Relaxed structures: amorphous Hf55Zr34Ta11 oxide

A learned potential made each cell by melting and quenching, and DFT then relaxed it at 0 K.

A cell of the glass, with its volume free (Hf18O68Ta4Zr11), relaxed in r2SCAN+rVV10:
101
Lattice="10.9093 0 0 0 10.9093 0 0 0 10.9093" pbc="T T T"
O 7.943 6.76 0.307
Hf 9.684 10.796 0.311
O 7.602 9.643 0.441
O 5.912 0.893 0.544
O 3.141 0.343 0.603
Zr 0.482 7.963 0.68
Hf 6.347 7.948 0.799
O 2.053 6.208 0.966
O 4.019 2.885 1.269
Zr 0.538 4.784 1.365
O 4.315 7.395 1.369
O 10.26 6.495 1.499
Hf 3.664 9.47 1.609
O 10.498 9.492 1.673
O 6.798 4.443 1.885
O 8.938 0.88 2.06
O 1.149 3.051 2.103
O 9.639 3.968 2.098
Zr 2.49 1.543 2.174
Zr 8.355 5.685 2.238
Zr 7 0.268 2.252
O 5.623 9.566 2.337
O 1.799 8.428 2.415
O 6.896 7.252 2.599
Zr 5.282 3.561 2.718
O 0.65 0.8 2.823
Hf 2.823 6.656 2.943
Zr 10.207 2.321 3.152
O 4.229 5.239 3.227
O 2.941 10.613 3.191
O 6.437 1.839 3.331
O 1.106 5.495 3.365
Zr 0.538 9.823 3.525
O 3.567 2.352 3.687
O 4.106 8.249 3.814
O 7.58 9.903 3.805
Hf 6.235 8.323 4.147
O 8.471 5.804 4.159
O 9.94 8.759 4.276
O 8.737 2.526 4.667
O 0.301 3.232 4.816
O 5.481 3.643 4.941
O 2.647 6.452 5
O 10.284 0.286 5.063
O 4.746 0.437 5.095
Hf 3.493 9.756 5.087
O 6.086 6.53 5.234
O 1.522 9.517 5.32
Hf 6.885 2.166 5.391
Zr 1.065 5.138 5.391
Hf 4.387 5.401 5.383
Ta 8.863 9.882 5.377
Ta 3.637 2.199 5.582
O 2.856 3.97 5.822
O 7.855 8.217 5.783
O 2.134 1.214 5.926
O 7.359 0.265 5.973
O 5.292 8.932 6.014
Hf 8.142 6.251 6.072
O 9.843 5.044 6.192
Hf 9.888 3.037 6.359
O 5.11 2.005 6.853
Zr 0.771 10.793 6.891
O 7.896 2.99 7.038
O 9.87 9.567 7.072
O 3.527 10.226 7.14
Hf 5.505 10.827 7.104
O 4.169 6.104 7.158
O 0.857 6.447 7.269
O 6.776 5.909 7.605
Hf 5.415 7.5 7.601
O 10.443 1.54 7.663
O 0.722 3.79 7.66
O 1.366 9.137 8.034
O 8.98 6.913 8.077
Hf 10.63 8.086 8.317
O 6.847 0.787 8.384
O 6.336 9.272 8.478
O 1.681 0.528 8.652
O 3.796 8.108 8.708
Ta 1.189 5.295 8.8
Hf 7.623 2.54 9.05
Hf 2.975 9.941 9.138
O 4.622 0.36 9.17
Hf 0.816 2.228 9.25
O 2.927 5.424 9.355
Zr 7.765 5.931 9.395
O 8.639 4.201 9.522
O 2.714 2.694 9.583
O 5.907 3.168 9.679
O 0.402 6.772 9.793
O 5.698 6.781 9.944
Ta 6.484 10.597 9.967
O 10.314 9.135 10.074
O 8.235 0.927 10.229
O 0.501 4.147 10.269
Hf 4.375 2.092 10.357
Hf 3.642 6.981 10.358
O 0.075 1.264 10.819
O 2.411 8.699 10.798
O 5.027 9.343 10.787

A cell of the glass, with its volume free (Hf18O68Ta4Zr11), relaxed in r2SCAN+rVV10:
101
Lattice="10.7567 0 0 0 10.7567 0 0 0 10.7567" pbc="T T T"
O 7.133 4.829 0.054
O 10.75 0.893 0.282
O 0.822 8.823 0.291
O 5.723 0.924 0.368
O 9.697 3.698 0.421
O 3.852 9.308 0.471
O 5.547 6.872 0.674
Hf 5.959 3.268 0.77
O 0.797 6.022 0.806
Hf 3.789 0.552 1.109
O 9.103 8.85 1.1
Zr 7.477 7.464 1.191
O 4.053 2.58 1.449
Hf 3.778 7.521 1.357
Zr 7.447 0.31 1.491
O 1.31 3.577 1.592
O 7.521 2.415 1.7
Ta 10.339 4.803 1.713
O 3.337 5.439 1.692
O 9.216 6.354 1.691
Hf 0.091 7.837 1.902
O 6.535 9.25 1.908
O 1.95 0.747 2.031
Hf 0.193 1.78 2.094
O 9.198 0.776 2.527
O 2.08 8.1 2.593
O 5.892 4.109 2.755
Zr 3.067 3.717 2.954
O 3.97 10.262 3.016
O 9.807 3.524 3.104
O 7.161 6.876 3.189
O 0.025 9.395 3.218
O 4.365 7.492 3.311
O 6.571 0.741 3.418
O 0.377 6.212 3.5
Hf 5.489 5.819 3.701
Hf 1.994 10.166 3.663
Zr 7.672 2.678 3.752
Hf 5.765 9.657 3.829
O 0.571 1.05 4.046
O 1.386 3.811 4.186
O 3.528 2.258 4.269
O 3.612 5.201 4.268
Hf 2.409 6.928 4.36
O 8.014 9.234 4.352
Hf 9.502 10.537 4.36
O 8.334 4.368 4.916
O 8.726 1.549 5.081
Zr 10.386 4.883 5.063
Zr 7.706 7.413 5.235
O 5.843 8.216 5.196
O 1.68 8.715 5.154
O 6.153 2.753 5.359
O 2.555 0.304 5.493
Zr 1.656 2.287 5.49
O 6.308 5.817 5.477
O 5.233 10.446 5.754
Hf 4.625 1.543 5.86
O 1.46 5.937 6.021
O 3.655 7.319 6.017
O 10.677 3.256 6.158
O 10.218 10.386 6.221
O 9.305 6.532 6.301
Hf 6.872 4.24 6.556
O 3.173 2.774 6.775
Zr 1.425 9.901 6.862
Hf 9.576 1.648 7.023
Hf 5.167 8.714 7.094
O 7.22 7.882 7.205
O 1.007 1.301 7.319
O 8.344 3.247 7.411
Ta 2.627 6.58 7.44
O 7.92 0.638 7.695
O 5.21 4.551 7.735
O 3.292 9.636 7.79
O 5.141 1.648 7.952
O 1.499 7.911 8.056
O 7.401 5.409 8.233
Ta 8.744 7.007 8.261
O 4.536 7.161 8.361
Hf 3.97 3.274 8.537
O 2.653 5.045 8.516
O 9.564 8.596 8.747
O 5.822 9.824 8.68
O 0.785 10.237 8.922
Ta 6.653 0.696 9.011
O 9.986 2.289 8.953
O 9.763 5.61 9.038
Hf 1.069 1.527 9.397
Zr 8.594 3.903 9.399
Hf 5.84 5.947 9.482
O 6.883 2.619 9.678
Zr 2.492 9.126 9.69
O 2.258 3.071 9.782
O 7.505 7.296 9.856
O 2.784 0.503 10.126
O 8.094 0.056 10.303
O 4.562 4.423 10.254
Hf 9.953 9.824 10.253
O 2.82 7.043 10.362
Zr 2.38 5.011 10.689

A cell of the glass, with its volume free (Hf18O68Ta4Zr11), relaxed in r2SCAN+rVV10:
101
Lattice="10.7192 0 0 0 10.7192 0 0 0 10.7192" pbc="T T T"
Hf 2.672 6.393 0.016
Hf 1.575 0.675 0.055
O 5.791 3.671 0.116
O 7.153 8.76 0.255
O 8.286 0.617 0.41
Hf 0.418 3.98 0.389
O 0.687 5.897 0.74
O 3.183 1.698 0.799
Hf 7.513 2.63 0.96
O 3.494 4.618 1.006
O 7.091 6.404 1.036
O 9.374 3.542 1.144
O 4.336 6.966 1.096
O 4.561 10.014 1.118
O 1.98 8.12 1.203
O 6.036 1.264 1.288
Hf 5.505 5.174 1.476
O 0.649 0.82 1.832
O 9.543 8.382 1.774
Zr 9.535 10.496 1.855
Hf 7.48 8.042 2.209
Hf 3.726 8.562 2.211
O 1.044 3.681 2.28
O 7.149 4.126 2.406
Zr 0.387 7.133 2.357
Hf 4.343 1.132 2.475
O 7.687 9.988 2.737
O 4.835 3.191 2.764
O 8.497 1.737 2.852
Hf 2.934 4.099 3.038
O 5.623 8.207 3
O 2.127 6.193 3.098
Zr 9.696 3.539 3.245
O 2.959 10.326 3.195
O 9.832 5.778 3.338
O 4.945 5.524 3.485
O 2.833 2.121 3.604
O 10.304 10.337 3.775
Zr 1.175 0.98 3.878
O 7.696 7.202 4.025
O 5.27 0.208 4.117
O 0.666 8.019 4.228
Hf 6.357 4.059 4.299
Zr 7.375 0.487 4.352
O 3.54 8.082 4.442
O 0.004 2.427 4.479
O 8.465 4.198 4.734
Hf 5.55 7.104 4.71
O 2.495 4.683 4.924
O 6.784 2.258 4.999
Hf 2.006 6.683 5.068
Ta 8.868 6.068 5.172
Zr 3.68 10.021 5.241
O 1.646 10.471 5.493
O 4.762 3.504 5.583
O 6.7 5.673 5.569
Zr 10.514 9.338 5.649
O 8.607 10.153 5.564
O 0.115 5.927 5.673
O 5.718 8.572 6.107
O 8.97 7.807 6.236
O 3.917 6.327 6.351
O 6.581 0.297 6.522
O 3.998 0.779 6.74
O 2.196 2.718 6.65
Ta 3.32 4.235 6.657
Zr 5.709 2.081 6.82
O 0.863 8.011 6.981
O 8.975 5.335 7.11
Zr 7.484 9.27 7.064
O 3.375 9.113 7.222
O 7.051 3.392 7.385
O 1.716 4.992 7.53
Hf 0.075 6.189 7.75
O 9.845 2.364 7.795
O 10.241 10.181 7.75
Hf 4.665 7.615 7.904
O 4.368 3.496 8.136
Hf 1.053 3.002 8.246
O 6.7 7.55 8.25
Ta 8.527 3.889 8.365
Ta 3.696 10.669 8.445
O 7.648 10.311 8.832
O 2.524 1.53 9.003
Hf 0.54 8.842 8.956
O 10.431 4.517 9.097
O 9.606 7.555 9.08
O 4.993 9.383 9.124
Zr 9.276 0.776 9.203
O 1.429 7.071 9.241
O 5.082 1.166 9.285
O 4.051 6.377 9.251
O 7.844 5.129 9.603
O 2.258 9.853 9.558
O 8.082 2.477 9.673
Zr 7.791 7.087 9.843
O 2.125 3.924 9.864
O 0.271 2.028 10.077
Hf 3.989 3.01 10.101
O 10.522 10.171 10.435
Hf 6.22 10.477 10.57

A cell of the glass, with its volume free (Hf19O67Ta2Zr12), relaxed in r2SCAN+rVV10:
100
Lattice="10.7992 0 0 0 10.7992 0 0 0 10.7992" pbc="T T T"
Hf 1.406 2.589 0.107
Hf 6.573 3.788 0.265
Hf 1.233 6.424 0.269
Hf 4.28 6.927 0.314
Hf 9.349 8.684 0.266
Zr 9.637 4.62 0.529
O 4.999 5.063 0.591
O 7.708 5.496 0.606
O 7.77 10.135 0.578
Zr 8.931 1.238 0.786
O 3.398 9.007 0.85
Zr 5.872 9.657 0.909
O 0.598 8.031 1.283
O 2.823 6.073 1.401
O 10.143 10.361 1.378
O 8.322 3.255 1.502
O 5.786 7.594 1.492
O 2.519 3.156 1.738
Zr 1.595 9.857 1.665
O 0.347 1.89 1.828
O 5.631 2.8 1.763
O 10.731 5.562 1.878
O 8.882 7.845 2.105
Zr 4.169 4.169 2.31
Zr 7.332 6.485 2.391
O 5.702 10.283 2.73
O 8.28 1.13 2.81
O 2.52 0.25 2.874
O 6.559 4.706 3.02
Hf 10.594 7.183 3.247
Hf 1.665 1.946 3.331
Ta 7.352 2.887 3.338
O 0.441 9.192 3.43
Zr 9.666 10.52 3.623
O 3.951 5.556 3.829
O 6.579 7.599 3.94
O 8.914 6.057 3.957
O 3.436 3.042 4.115
O 0.888 5.772 4.27
O 8.731 3.468 4.398
O 0.087 0.971 4.524
Zr 6.107 9.681 4.547
O 6.119 2.233 4.565
O 8.166 9.699 4.685
O 0.938 3.261 4.814
O 4.133 8.622 4.814
Hf 4.935 6.773 5.1
Zr 2.445 4.732 5.168
O 10.05 7.816 5.263
Hf 10.144 4.624 5.361
Hf 8.027 7.175 5.541
O 2.586 0.853 5.593
O 5.039 0.069 5.734
Hf 4.418 2.018 5.713
O 6.541 5.654 5.67
O 6.269 8.154 6.238
O 3.446 6.208 6.306
Zr 3.247 9.774 6.299
Hf 0.895 1.786 6.412
O 5.037 3.824 6.644
O 10.062 3.008 6.705
O 1.056 5.135 6.677
O 8.805 5.47 6.698
O 1.753 8.311 6.69
O 2.682 3.096 6.798
Hf 10.537 8.635 7.007
O 0.027 10.682 7.009
Hf 6.829 4.479 7.318
O 8.552 8.08 7.352
O 7.549 2.492 7.644
O 4.62 1.593 7.78
Hf 2.022 6.534 7.75
O 4.38 9.028 7.811
O 0.034 6.921 8.089
O 6.978 10.282 8.154
O 2.344 10.462 8.205
O 6.76 6.227 8.322
Hf 6.454 8.397 8.258
Ta 3.861 3.475 8.401
O 0.705 2.045 8.546
Hf 9.387 2.585 8.571
Zr 6.315 1.156 8.774
O 3.259 5.211 8.766
Zr 8.886 6.478 8.753
Hf 0.483 0.05 9.053
O 5.715 3.706 9.133
O 8.737 4.421 9.229
O 9.367 0.717 9.439
O 10.533 9.063 9.396
Hf 3.529 9.656 9.607
O 2.489 7.476 9.732
O 7.916 8.018 9.805
O 3.133 2.616 9.869
O 5.203 8.317 9.941
O 5.009 0.095 10.232
O 7.297 1.957 10.409
O 0.91 4.526 10.461
O 9.951 6.598 10.504
O 10.088 2.714 10.59
O 1.69 0.263 10.723

A cell of the glass, with its volume free (Hf18O68Ta4Zr11), relaxed in r2SCAN+rVV10:
101
Lattice="10.7688 0 0 0 10.7688 0 0 0 10.7688" pbc="T T T"
Hf 8.267 1.189 0.115
O 5.941 7.739 0.135
O 4.291 9.993 0.13
Hf 9.499 8.666 0.246
O 1.301 10.121 0.249
Ta 0.864 1.159 0.26
Hf 8.083 4.494 0.281
O 2.896 1.626 0.438
O 10.005 2.183 0.414
O 7.175 2.791 0.52
O 0.616 5.918 0.482
Zr 5.17 1.174 0.642
O 2.013 3.84 0.902
O 8.557 6.836 0.906
O 2.797 7.817 0.853
O 6.352 5.294 1.028
O 9.128 10.392 1.239
Zr 2.595 5.799 1.443
O 6.855 0.475 1.623
O 4.791 2.893 1.873
Hf 6.508 7.253 1.96
O 10.446 8.176 1.952
Hf 3.53 9.4 1.975
O 8.926 4.499 2.159
Hf 10.24 6.089 2.163
O 4.497 6.297 2.175
O 1.081 1.401 2.272
Hf 2.747 2.574 2.312
O 4.224 0.531 2.478
Zr 5.263 4.579 2.865
O 5.091 8.582 2.884
O 8.637 1.803 3.043
O 1.483 6.714 2.986
O 7.538 8.771 3.014
Ta 8.288 10.735 3.008
O 1.954 9.691 3.149
O 3.119 4.488 3.186
O 0.4 4.495 3.348
O 6.755 5.911 3.561
Zr 0.463 8.469 3.841
O 9.973 10.232 3.825
Hf 9.594 3.358 3.88
O 9.637 6.797 4.014
O 2.915 1.837 4.226
O 6.779 0.254 4.324
Hf 1.156 0.665 4.39
Hf 4.936 1.301 4.369
O 5.325 3.371 4.579
Zr 6.12 9.038 4.629
Zr 1.77 5.446 4.722
O 10.655 2.038 4.842
Zr 8.053 6.25 5.047
O 4.431 10.19 5.099
O 8.61 4.25 5.406
O 1.006 7.187 5.454
O 5.469 7.332 5.508
O 1.096 9.732 5.519
O 7.866 8.288 5.643
O 3.562 5.585 5.816
O 0.916 4.313 6.065
O 1.86 1.171 6.42
O 4.727 1.57 6.418
Zr 4.579 3.846 6.532
O 3.152 8.437 6.561
Hf 3.278 10.528 6.815
Ta 4.395 7.124 7.032
O 7.832 6.026 7.082
Zr 0.833 8.386 7.111
O 6.416 3.283 7.244
O 7.422 0.056 7.335
Hf 1.114 2.821 7.317
O 9.786 9.608 7.274
O 9.882 2.277 7.352
Hf 8.272 8.052 7.612
O 3.162 3.178 7.708
Zr 8.205 4.11 7.732
O 10.053 7.02 7.7
Ta 9.156 0.584 7.882
O 4.84 5.432 7.926
O 6.158 7.929 7.878
Hf 6.002 1.419 8.165
O 1.938 9.823 8.244
O 4.752 10.466 8.162
O 1.859 7.05 8.417
O 7.966 2.032 8.864
O 1.326 4.319 8.86
O 4.134 7.804 9.084
Hf 0.291 5.946 9.233
O 1.352 1.86 9.298
O 6.966 4.894 9.335
O 9.398 4.695 9.353
O 7.976 8.733 9.53
Hf 5.771 9.191 9.486
O 9.701 0.129 9.62
O 4.814 2.32 9.625
Hf 2.918 3.28 9.819
Hf 2.249 8.603 9.827
O 6.511 0.31 9.932
Zr 5.385 5.993 9.869
O 0.205 8.101 9.85
O 3.713 5.123 10.44

A cell of the glass, with its volume free (Hf18O68Ta4Zr11), relaxed in r2SCAN+rVV10:
101
Lattice="10.7897 0 0 0 10.7897 0 0 0 10.7897" pbc="T T T"
Hf 4.201 5.071 0.039
O 5.142 6.961 0.047
Hf 9.215 8.382 0.001
O 8.95 3.64 0.472
O 2.354 5.613 0.491
O 8.464 6.524 0.479
Zr 4.203 8.705 0.571
O 2.717 10.595 0.584
O 0.453 9.334 0.729
O 7.485 1.723 0.845
O 3.768 3.131 0.796
Hf 1.287 7.231 0.987
Zr 6.93 10.616 1.377
O 5.174 1.275 1.749
Zr 1.854 3.866 1.703
O 0.25 5.402 1.652
O 8.545 9.038 1.827
Ta 1.205 0.063 1.885
O 1.119 1.892 1.896
O 2.896 8.029 2.083
O 6.809 4.385 2.241
O 5.518 9.162 2.23
Zr 8.345 2.956 2.282
O 3.915 4.96 2.388
Hf 5.122 3.137 2.712
O 0.307 7.704 2.804
O 2.659 10.575 3.065
O 0.263 10.077 3.396
O 9.486 1.802 3.502
O 9.187 4.404 3.507
O 7.379 10.377 3.53
O 1.099 4.016 3.589
O 5.953 7.013 3.604
O 6.835 2.291 3.653
O 3.58 2.625 3.8
Hf 7.381 5.575 3.79
Zr 10.766 5.862 3.752
Zr 9.187 8.975 3.778
O 8.934 6.936 3.866
Zr 1.958 8.529 3.953
Hf 4.094 6.142 4.074
Ta 5.789 9.03 4.125
O 2.011 6.471 4.247
O 5.519 4.657 4.5
O 4 8.199 4.525
O 4.918 10.606 4.635
Hf 3.224 0.938 4.696
Hf 10.624 2.94 4.737
Zr 7.872 1.167 5.003
O 1.16 1.426 5.103
O 7.369 8.561 5.247
O 9.378 10.542 5.258
O 2.335 9.919 5.466
O 0.16 8.419 5.562
O 10.536 4.861 5.698
O 7.609 5.244 5.766
O 9.037 2.706 6.019
Hf 0.43 10.553 6.013
O 3.979 5.964 6.133
O 6.584 1.095 6.446
Hf 5.769 4.973 6.616
O 3.764 0.854 6.727
O 4.327 3.505 6.703
Zr 9.042 4.546 7.099
O 5.446 8.916 7.132
Hf 3.659 9.692 7.159
O 1.681 3.123 7.334
Hf 2.704 4.836 7.299
O 9.112 6.905 7.317
Hf 7.33 8.253 7.327
Hf 5.282 2 7.533
Hf 0.132 7.688 7.518
O 8.372 9.999 7.643
O 0.11 0.862 7.67
O 6.731 3.555 7.75
O 1.381 6.26 7.66
O 1.625 9.246 7.668
O 6.361 6.45 7.915
O 10.455 3.95 8.57
O 8.652 1.892 8.824
Ta 9.326 0.167 8.925
O 3.726 4.924 8.939
Ta 0.964 2.411 8.963
O 10.396 9.142 9.048
O 8.345 4.95 9.145
O 3.58 10.236 9.054
O 2.689 1.87 9.443
O 7.678 8.16 9.427
O 5.64 1.858 9.506
Hf 1.584 9.874 9.661
Zr 7.403 3.039 9.894
Hf 6.977 6.324 9.92
O 0.3 0.759 10.065
O 10.736 6.971 10.206
O 2.48 8.156 10.307
Zr 10.118 4.986 10.389
O 6.114 4.512 10.47
O 8.468 10.385 10.52
O 0.919 3.539 10.603
Hf 4.191 1.168 10.739
O 5.481 10.203 10.784
